Relaxed structures: Fm-3m Cu(100) on I-43d Y2C3(100)

10 cells of Cu(100) on 1 of Y2C3(100), with [021] along [001]; the film is strained by +3.0% and +3.0% in the plane and −4.5% along its normal. The learned potential PET-MAD placed the film on the substrate, for up to three pairs of terminations. DFT then relaxed up to 6 Å on each side of the interface, with the rest of the substrate held and the rest of the film rigid, and the same atoms of each slab alone.

The interface (C36Cu70Y24), relaxed in r2SCAN+rVV10:
130
Lattice="8.2206 0 0 0 8.2206 0 0 0 38.4" pbc="T T F"
C 6.581 1.657 7.397
C 5.761 6.549 7.404
C 7.739 2.022 7.739
C 4.598 6.191 7.744
C 2.058 8.212 7.783
Y 4.532 0.466 7.958
Y 7.81 7.745 7.955
C 2.07 0.006 9.08
Y 1.525 2.493 9.121
Y 2.592 5.739 9.131
C 3.798 3.622 9.357
C 0.327 4.603 9.362
C 4.071 2.39 9.708
C 0.041 5.832 9.716
C 6.172 8.219 9.882
Y 6.571 2.431 9.988
Y 5.764 5.786 9.993
C 6.162 0 11.225
Y 3.689 0.425 11.198
Y 0.424 7.795 11.2
C 0.328 2.084 11.33
C 3.777 6.13 11.358
C 1.649 2.013 11.59
C 2.455 6.271 11.589
C 6.17 4.107 11.931
Y 3.683 3.689 11.999
Y 0.426 4.521 11.998
Y 6.578 1.642 13.223
Y 5.753 6.578 13.223
C 6.165 4.11 13.274
C 4.11 0.361 13.636
C 4.11 1.694 13.636
C 0 6.527 13.636
C 0 7.86 13.636
Y 1.665 1.663 14.04
C 2.02 4.109 14.032
Y 2.438 6.554 14.04
Y 4.509 3.715 15.302
Y 7.818 4.498 15.267
C 2.059 4.12 15.393
C 6.572 2.033 15.672
C 5.769 6.199 15.677
C 7.888 2.074 15.895
C 4.456 6.139 15.924
C 2.062 8.197 16.039
Y 4.522 0.424 16.055
Y 7.804 7.802 16.067
Y 1.659 2.465 17.294
Y 2.46 5.759 17.295
C 2.034 0.007 17.392
C 4.117 2.402 17.508
C 8.218 5.787 17.558
C 7.943 4.549 17.915
C 4.313 3.621 18.031
C 6.226 8.204 18.058
Y 6.613 2.467 18.202
Y 5.682 5.726 18.191
Y 0.368 7.722 19.147
Y 3.763 0.531 19.151
C 6.115 8.171 19.397
Cu 4.414 3.668 20.295
Cu 3.44 6.11 20.635
Cu 2.045 2.677 20.715
Cu 6.918 4.329 20.7
Cu 5.75 1.218 20.886
Cu 8.019 1.952 20.852
Cu 1.109 5.166 20.859
Cu 6.072 6.877 20.89
Cu 2.413 0.22 21.314
Cu 0.228 7.587 21.663
Cu 3.807 1.956 22.336
Cu 2.836 4.253 22.43
Cu 5.111 5.176 22.388
Cu 6.13 2.873 22.538
Cu 4.403 7.68 22.549
Cu 0.356 3.585 22.607
Cu 7.514 5.771 22.63
Cu 2.055 6.577 22.711
Cu 6.78 0.371 22.866
Cu 1.059 1.259 22.858
Cu 2.782 0.251 24.279
Cu 5.136 1.153 24.337
Cu 2.042 2.779 24.338
Cu 4.421 3.566 24.273
Cu 3.629 5.949 24.336
Cu 5.991 6.804 24.313
Cu 0.295 7.585 24.308
Cu 7.658 1.994 24.411
Cu 6.816 4.355 24.378
Cu 1.107 5.136 24.362
Cu 6.862 0.26 26.044
Cu 1.107 1.082 26.044
Cu 3.574 1.904 26.044
Cu 6.04 2.727 26.044
Cu 0.285 3.549 26.044
Cu 2.752 4.371 26.044
Cu 5.218 5.193 26.044
Cu 7.684 6.015 26.044
Cu 1.93 6.837 26.044
Cu 4.396 7.659 26.044
Cu 2.751 0.261 27.716
Cu 5.217 1.083 27.716
Cu 7.683 1.905 27.716
Cu 1.929 2.727 27.716
Cu 4.395 3.549 27.716
Cu 6.861 4.371 27.716
Cu 1.107 5.193 27.716
Cu 3.573 6.015 27.716
Cu 6.039 6.837 27.716
Cu 0.285 7.659 27.716
Cu 6.86 0.26 29.424
Cu 1.106 1.082 29.424
Cu 3.572 1.904 29.424
Cu 6.038 2.726 29.424
Cu 0.284 3.548 29.424
Cu 2.75 4.37 29.424
Cu 5.216 5.192 29.424
Cu 7.682 6.014 29.424
Cu 1.928 6.836 29.424
Cu 4.394 7.658 29.424
Cu 2.749 0.26 31.065
Cu 5.216 1.082 31.065
Cu 7.682 1.905 31.065
Cu 1.927 2.727 31.065
Cu 4.394 3.549 31.065
Cu 6.86 4.371 31.065
Cu 1.105 5.193 31.065
Cu 3.571 6.015 31.065
Cu 6.038 6.837 31.065
Cu 0.283 7.659 31.065

The strained slab of Fm-3m Cu(100) alone (Cu70), relaxed in r2SCAN+rVV10:
70
Lattice="8.2206 0 0 0 8.2206 0 0 0 24" pbc="T T F"
Cu 2.753 0.257 6.849
Cu 5.219 1.079 6.849
Cu 7.686 1.901 6.849
Cu 1.931 2.723 6.849
Cu 4.397 3.545 6.849
Cu 6.863 4.367 6.849
Cu 1.109 5.189 6.848
Cu 3.575 6.012 6.849
Cu 6.042 6.834 6.849
Cu 0.287 7.655 6.849
Cu 6.864 0.257 8.513
Cu 1.109 1.079 8.513
Cu 3.575 1.901 8.513
Cu 6.041 2.723 8.513
Cu 0.287 3.545 8.512
Cu 2.753 4.368 8.513
Cu 5.219 5.189 8.513
Cu 7.686 6.011 8.513
Cu 1.931 6.833 8.513
Cu 4.397 7.655 8.513
Cu 2.753 0.257 10.264
Cu 5.219 1.079 10.264
Cu 7.686 1.901 10.264
Cu 1.931 2.723 10.264
Cu 4.397 3.545 10.264
Cu 6.863 4.367 10.264
Cu 1.109 5.189 10.264
Cu 3.575 6.011 10.264
Cu 6.042 6.833 10.264
Cu 0.287 7.655 10.264
Cu 6.864 0.257 12.002
Cu 1.109 1.079 12.002
Cu 3.575 1.901 12.002
Cu 6.042 2.723 12.002
Cu 0.287 3.545 12.002
Cu 2.753 4.367 12.002
Cu 5.219 5.189 12.002
Cu 7.686 6.011 12.002
Cu 1.931 6.833 12.002
Cu 4.397 7.655 12.002
Cu 2.753 0.257 13.674
Cu 5.219 1.079 13.674
Cu 7.685 1.902 13.674
Cu 1.931 2.724 13.674
Cu 4.397 3.546 13.674
Cu 6.863 4.368 13.674
Cu 1.109 5.19 13.674
Cu 3.575 6.012 13.674
Cu 6.041 6.834 13.674
Cu 0.286 7.656 13.674
Cu 6.862 0.256 15.382
Cu 1.108 1.078 15.382
Cu 3.574 1.901 15.382
Cu 6.04 2.723 15.382
Cu 0.285 3.545 15.382
Cu 2.752 4.367 15.382
Cu 5.218 5.189 15.382
Cu 7.684 6.011 15.382
Cu 1.93 6.833 15.382
Cu 4.396 7.655 15.382
Cu 2.751 0.257 17.023
Cu 5.217 1.079 17.023
Cu 7.683 1.901 17.023
Cu 1.929 2.723 17.023
Cu 4.395 3.545 17.023
Cu 6.861 4.367 17.023
Cu 1.107 5.189 17.023
Cu 3.573 6.011 17.023
Cu 6.039 6.833 17.023
Cu 0.285 7.655 17.023

The interface (C36Cu70Y24), relaxed in r2SCAN+rVV10:
130
Lattice="8.2206 0 0 0 8.2206 0 0 0 38.4" pbc="T T F"
C 6.604 1.637 7.288
C 7.754 2.011 7.66
C 2.134 8.033 7.712
Y 4.481 0.628 7.885
Y 7.898 7.802 7.961
C 1.969 0.031 8.999
Y 1.537 2.527 9.06
Y 2.501 5.798 9.149
C 3.807 3.763 9.238
C 0.306 4.609 9.291
C 8.166 5.856 9.505
C 4.079 2.503 9.551
C 5.821 8.176 9.651
Y 6.561 2.359 9.905
Y 5.7 5.741 9.989
C 6.178 8.147 10.973
Y 3.692 0.452 11.08
Y 0.46 7.822 11.137
C 0.32 2.101 11.289
C 3.724 6.129 11.386
C 1.655 2.048 11.499
C 2.398 6.357 11.501
C 6.151 4.168 11.822
Y 3.68 3.676 11.904
Y 0.388 4.523 11.899
Y 6.578 1.642 13.117
Y 5.753 6.578 13.117
C 6.165 4.11 13.169
C 4.11 0.361 13.53
C 4.11 1.694 13.53
C 0 6.527 13.53
C 0 7.86 13.53
Y 1.642 1.642 13.943
C 2.055 4.11 13.891
Y 2.468 6.578 13.943
Y 4.494 3.726 15.133
Y 7.84 4.498 15.146
C 2.061 4.157 15.253
C 6.542 1.943 15.602
C 5.812 6.363 15.609
C 7.849 2.075 15.796
C 4.503 6.138 15.771
C 2.086 8.191 15.915
Y 4.536 0.448 15.986
Y 7.811 7.788 15.963
Y 2.491 5.739 17.14
Y 1.614 2.416 17.218
C 2.093 8.195 17.265
C 4.113 2.529 17.409
C 0.011 5.804 17.47
C 7.911 4.56 17.719
C 4.331 3.768 17.773
Y 5.724 5.791 18.134
C 6.145 0.026 18.239
Y 6.647 2.495 18.244
Y 0.4 7.78 19.031
Y 3.763 0.714 19.064
C 0.424 2.053 19.51
C 6.101 8.005 19.582
C 1.717 1.74 19.734
Cu 0.28 3.675 20.824
Cu 3.648 5.28 20.894
Cu 7.535 1.239 21.046
Cu 2.815 2.848 21.006
Cu 6.054 4.396 20.969
Cu 6.937 6.797 21.02
Cu 1.262 6.053 21.081
Cu 4.664 7.586 21.117
Cu 2.036 0.304 21.219
Cu 5.236 2.054 21.157
Cu 4.41 3.669 22.739
Cu 1.988 4.41 22.721
Cu 7.776 5.218 22.674
Cu 2.901 6.863 22.738
Cu 0.309 7.711 22.726
Cu 6.134 0.337 22.849
Cu 3.682 1.138 22.771
Cu 1.127 2.01 22.768
Cu 6.927 2.849 22.78
Cu 5.322 5.992 22.798
Cu 1.996 0.314 24.421
Cu 1.191 6.074 24.436
Cu 7.772 1.151 24.472
Cu 5.273 1.997 24.471
Cu 2.811 2.784 24.459
Cu 0.355 3.635 24.467
Cu 6.122 4.423 24.482
Cu 3.631 5.244 24.476
Cu 6.957 6.87 24.459
Cu 4.48 7.705 24.471
Cu 6.115 0.32 26.164
Cu 3.649 1.142 26.164
Cu 1.182 1.965 26.164
Cu 6.937 2.787 26.164
Cu 4.471 3.609 26.164
Cu 2.005 4.431 26.164
Cu 7.759 5.253 26.164
Cu 5.293 6.075 26.164
Cu 2.826 6.897 26.164
Cu 0.36 7.719 26.164
Cu 2.004 0.32 27.836
Cu 7.758 1.142 27.836
Cu 5.292 1.964 27.836
Cu 2.826 2.786 27.836
Cu 0.36 3.608 27.836
Cu 6.114 4.43 27.836
Cu 3.648 5.252 27.836
Cu 1.182 6.074 27.836
Cu 6.936 6.896 27.836
Cu 4.47 7.718 27.836
Cu 6.113 0.321 29.543
Cu 3.647 1.143 29.543
Cu 1.181 1.965 29.543
Cu 6.935 2.787 29.543
Cu 4.469 3.609 29.543
Cu 2.003 4.431 29.543
Cu 7.757 5.253 29.543
Cu 5.291 6.075 29.543
Cu 2.825 6.897 29.543
Cu 0.359 7.719 29.543
Cu 2.002 0.32 31.184
Cu 7.757 1.142 31.184
Cu 5.29 1.964 31.184
Cu 2.824 2.787 31.184
Cu 0.358 3.609 31.184
Cu 6.112 4.431 31.184
Cu 3.646 5.253 31.184
Cu 1.18 6.075 31.184
Cu 6.935 6.897 31.184
Cu 4.468 7.719 31.184

The interface (C36Cu70Y24), relaxed in r2SCAN+rVV10:
130
Lattice="8.2206 0 0 0 8.2206 0 0 0 38.4" pbc="T T F"
C 2.159 0.072 7.457
Y 8.058 7.52 7.614
Y 4.555 0.436 7.86
C 2.156 8.152 8.774
Y 1.766 2.403 8.905
C 4.272 2.475 9.022
C 3.942 3.758 9.033
C 0.419 4.337 8.987
Y 2.536 5.712 8.958
C 8.18 5.581 9.067
C 6.692 0.073 9.233
Y 6.683 2.548 9.697
Y 5.734 5.907 9.768
C 6.064 0.139 10.46
Y 0.422 7.828 10.848
Y 3.635 0.373 10.946
C 0.393 2.1 11.158
C 3.739 6.123 11.193
C 1.728 1.899 11.258
C 2.384 6.237 11.286
C 6.184 4.112 11.557
Y 3.739 3.706 11.682
Y 0.423 4.541 11.671
Y 6.564 1.68 12.869
C 6.16 4.125 12.915
Y 5.752 6.553 12.937
C 4.11 0.361 13.294
C 4.11 1.694 13.294
C 0 6.527 13.294
C 0 7.86 13.294
Y 1.642 1.642 13.706
C 2.055 4.11 13.655
Y 2.468 6.578 13.706
Y 4.507 3.734 14.904
Y 7.83 4.495 14.902
C 2.057 4.122 15.01
C 6.543 1.959 15.372
C 5.8 6.293 15.395
C 2.062 0.021 15.628
C 7.845 2.081 15.588
C 4.489 6.149 15.575
Y 4.532 0.45 15.735
Y 7.808 7.787 15.733
C 2.061 0.012 16.968
Y 1.601 2.428 17.004
Y 2.511 5.807 16.989
C 4.114 2.48 17.176
C -0.001 5.754 17.177
C 4.39 3.703 17.519
C 7.936 4.531 17.509
C 6.159 0.005 18.037
Y 5.683 5.777 18.028
Y 6.646 2.453 18.054
Y 3.743 0.575 18.811
Y 0.393 7.694 18.798
C 0.44 1.956 19.289
C 3.661 6.299 19.276
C 6.185 8.115 19.411
C 1.726 1.667 19.528
C 2.38 6.565 19.533
Cu 0.301 3.404 20.736
Cu 7.519 1 20.811
Cu 6.135 4.167 20.816
Cu 3.741 4.906 20.758
Cu 5.243 1.794 20.949
Cu 2.843 2.544 20.904
Cu 1.196 5.782 20.905
Cu 6.995 6.612 20.851
Cu 4.711 7.339 20.851
Cu 2.038 0.052 20.994
Cu 7.787 4.978 22.528
Cu 3.694 0.851 22.589
Cu 1.134 1.725 22.588
Cu 6.943 2.572 22.609
Cu 4.455 3.395 22.573
Cu 2.012 4.163 22.564
Cu 5.339 5.772 22.61
Cu 2.904 6.606 22.594
Cu 0.338 7.485 22.566
Cu 6.131 0.071 22.658
Cu 2.014 0.059 24.258
Cu 7.774 0.889 24.302
Cu 5.292 1.725 24.296
Cu 2.829 2.521 24.278
Cu 0.374 3.365 24.294
Cu 6.135 4.173 24.298
Cu 3.659 4.989 24.304
Cu 1.203 5.818 24.272
Cu 6.971 6.628 24.292
Cu 4.49 7.451 24.301
Cu 6.129 0.062 25.99
Cu 3.663 0.885 25.99
Cu 1.197 1.707 25.99
Cu 6.951 2.529 25.99
Cu 4.485 3.351 25.99
Cu 2.019 4.173 25.99
Cu 7.773 4.995 25.99
Cu 5.307 5.817 25.99
Cu 2.841 6.639 25.99
Cu 0.375 7.461 25.99
Cu 2.018 0.062 27.662
Cu 7.773 0.884 27.662
Cu 5.307 1.706 27.662
Cu 2.84 2.528 27.662
Cu 0.374 3.35 27.662
Cu 6.129 4.172 27.662
Cu 3.663 4.994 27.662
Cu 1.196 5.816 27.662
Cu 6.951 6.639 27.662
Cu 4.484 7.461 27.662
Cu 6.128 0.063 29.369
Cu 3.662 0.885 29.369
Cu 1.195 1.707 29.369
Cu 6.95 2.529 29.369
Cu 4.484 3.351 29.369
Cu 2.017 4.173 29.369
Cu 7.772 4.995 29.369
Cu 5.306 5.818 29.369
Cu 2.839 6.64 29.369
Cu 0.373 7.462 29.369
Cu 2.017 0.062 31.01
Cu 7.771 0.885 31.01
Cu 5.305 1.707 31.01
Cu 2.839 2.529 31.01
Cu 0.372 3.351 31.01
Cu 6.127 4.173 31.01
Cu 3.661 4.995 31.01
Cu 1.195 5.817 31.01
Cu 6.949 6.639 31.01
Cu 4.483 7.461 31.01
